Relaxed surfaces of ZnIr2Ni9 (P-3m1)

Miller indices refer to the conventional cell with roughly a = 5.1 Å, c = 6.2 Å. A slab's termination, or an adsorbate's site, needn't be the most stable one. Unless it was free, the lattice is the bulk crystal's, which may come from another functional.

A (0001) slab (4 Ir, 18 Ni and 2 Zn atoms, net moment 16.4 μB), relaxed in r2SCAN:
24
Lattice="5.0644 0 0 -2.5322 4.3859 0 0 0 24.6351" pbc="T T F"
Ni 0 1.478 7.191
Ir 2.532 1.462 7.199
Ni -1.253 3.647 7.191
Ni 1.253 3.647 7.191
Zn 0 0 9.224
Ni 2.532 0 9.219
Ni -1.266 2.193 9.219
Ni 1.266 2.193 9.219
Ni 1.267 0.732 11.279
Ni 3.797 0.732 11.279
Ir 0 2.924 11.252
Ni 2.532 2.923 11.279
Ni 0 1.463 13.356
Ir 2.532 1.462 13.384
Ni -1.265 3.654 13.356
Ni 1.265 3.654 13.356
Zn 0 0 15.411
Ni 2.532 0 15.416
Ni -1.266 2.193 15.416
Ni 1.266 2.193 15.416
Ni 1.28 0.739 17.445
Ni 3.785 0.739 17.445
Ir 0 2.924 17.436
Ni 2.532 2.908 17.445

A (10-11) slab (12 Ir, 54 Ni and 6 Zn atoms, net moment 51.2 μB), relaxed in r2SCAN:
72
Lattice="5.0644 0 0 0 15.1801 0 0 0 25.0586" pbc="T T F"
Zn 0 0.048 7.201
Ni 2.532 0.065 7.267
Ni 1.256 2.145 7.825
Ni 3.809 2.145 7.825
Ni 1.301 9.76 7.883
Ni 3.763 9.76 7.883
Ni 0 4.191 8.411
Ir 2.532 4.199 8.406
Ir 0 11.805 8.398
Ni 2.532 11.826 8.352
Ni 1.253 13.903 8.911
Ni 3.811 13.903 8.911
Ni 1.283 6.292 8.979
Ni 3.781 6.292 8.979
Ir 0 8.359 9.444
Ir 2.532 0.813 9.531
Ni 2.532 8.374 9.51
Ni 0 0.832 9.569
Ni 1.266 2.956 10.176
Ni 3.799 2.956 10.176
Ni 1.263 10.546 10.153
Ni 3.802 10.546 10.153
Ni 0 12.663 10.74
Zn 2.532 12.668 10.725
Zn 0 5.071 10.771
Ni 2.532 5.067 10.756
Ni 1.266 7.176 11.333
Ni 3.798 7.176 11.333
Ni 1.266 14.768 11.336
Ni 3.799 14.768 11.336
Ni 0 9.254 11.897
Ir 2.532 9.284 11.926
Ir 0 1.71 11.963
Ni 2.532 1.683 11.955
Ni 1.27 3.797 12.539
Ni 3.795 3.797 12.539
Ni 1.27 11.37 12.52
Ni 3.795 11.37 12.52
Ir 2.532 5.883 13.133
Ir 0 13.457 13.096
Ni 2.532 13.484 13.103
Ni 0 5.913 13.162
Ni 1.266 0.399 13.723
Ni 3.799 0.399 13.723
Ni 1.266 7.991 13.725
Ni 3.798 7.991 13.725
Ni 0 2.504 14.318
Zn 2.532 2.499 14.333
Zn 0 10.096 14.287
Ni 2.532 10.1 14.302
Ni 1.263 4.621 14.906
Ni 3.802 4.621 14.906
Ni 1.266 12.21 14.883
Ni 3.799 12.21 14.883
Ni 2.532 6.792 15.548
Ni 0 14.335 15.489
Ir 2.532 14.354 15.528
Ir 0 6.807 15.614
Ni 1.253 1.264 16.147
Ni 3.811 1.264 16.147
Ni 1.283 8.874 16.08
Ni 3.781 8.874 16.08
Ni 0 10.975 16.648
Ni 2.532 3.34 16.707
Ir 0 3.362 16.661
Ir 2.532 10.967 16.653
Ni 1.301 5.407 17.176
Ni 3.763 5.407 17.176
Ni 1.256 13.022 17.234
Ni 3.809 13.022 17.234
Ni 2.532 15.102 17.791
Zn 0 15.119 17.858

A (10-10) slab (12 Ir, 54 Ni and 6 Zn atoms, net moment 51.1 μB), relaxed in r2SCAN:
72
Lattice="5.0644 0 0 0 12.3891 0 0 0 27.4778" pbc="T T F"
Zn 0 12.295 7.252
Ni 2.532 12.262 7.381
Ni 1.28 4.037 8.02
Ni 3.784 4.037 8.02
Ni 1.288 10.274 7.964
Ni 3.776 10.274 7.964
Ir 2.532 1.995 8.528
Ni 0 2.018 8.642
Ni 0 8.221 8.675
Ir 2.532 8.243 8.672
Ni 1.262 6.205 9.29
Ni 3.803 6.205 9.29
Ni 1.257 12.384 9.42
Ni 3.807 12.384 9.42
Ni 2.532 4.136 10.079
Ir 0 4.185 10.083
Ir 0 10.319 10.085
Ni 2.532 10.326 10.111
Ni 1.275 2.059 10.792
Ni 3.789 2.059 10.792
Ni 1.267 8.242 10.83
Ni 3.797 8.242 10.83
Ni 0 6.199 11.538
Zn 2.532 6.18 11.509
Zn 2.532 0.006 11.587
Ni 0 12.381 11.564
Ni 1.266 4.135 12.282
Ni 3.798 4.135 12.282
Ni 1.259 10.332 12.288
Ni 3.805 10.332 12.288
Ir 0 2.047 12.982
Ni 2.532 2.073 13.012
Ir 0 8.244 13.009
Ni 2.532 8.25 13.001
Ni 1.271 6.192 13.716
Ni 3.793 6.192 13.716
Ni 1.261 0.003 13.762
Ni 3.803 0.003 13.762
Ni 0 4.121 14.466
Ir 2.532 4.147 14.496
Ni 0 10.333 14.477
Ir 2.532 10.339 14.469
Ni 1.266 2.059 15.195
Ni 3.798 2.059 15.195
Ni 1.273 8.251 15.19
Ni 3.791 8.251 15.19
Zn 0 6.189 15.891
Ni 2.532 6.203 15.914
Ni 2.532 12.384 15.94
Zn 0 0.014 15.969
Ni 1.265 10.341 16.648
Ni 3.799 10.341 16.648
Ni 1.257 4.135 16.686
Ni 3.808 4.135 16.686
Ir 2.532 2.01 17.395
Ni 0 2.058 17.399
Ni 0 8.257 17.367
Ir 2.532 8.265 17.393
Ni 1.275 6.199 18.057
Ni 3.79 6.199 18.057
Ni 1.271 12.378 18.187
Ni 3.794 12.378 18.187
Ni 2.532 4.177 18.835
Ir 0 10.341 18.806
Ni 2.532 10.363 18.803
Ir 0 4.199 18.95
Ni 1.252 2.158 19.458
Ni 3.812 2.158 19.458
Ni 1.244 8.309 19.514
Ni 3.82 8.309 19.514
Ni 0 6.322 20.097
Zn 2.532 6.289 20.226
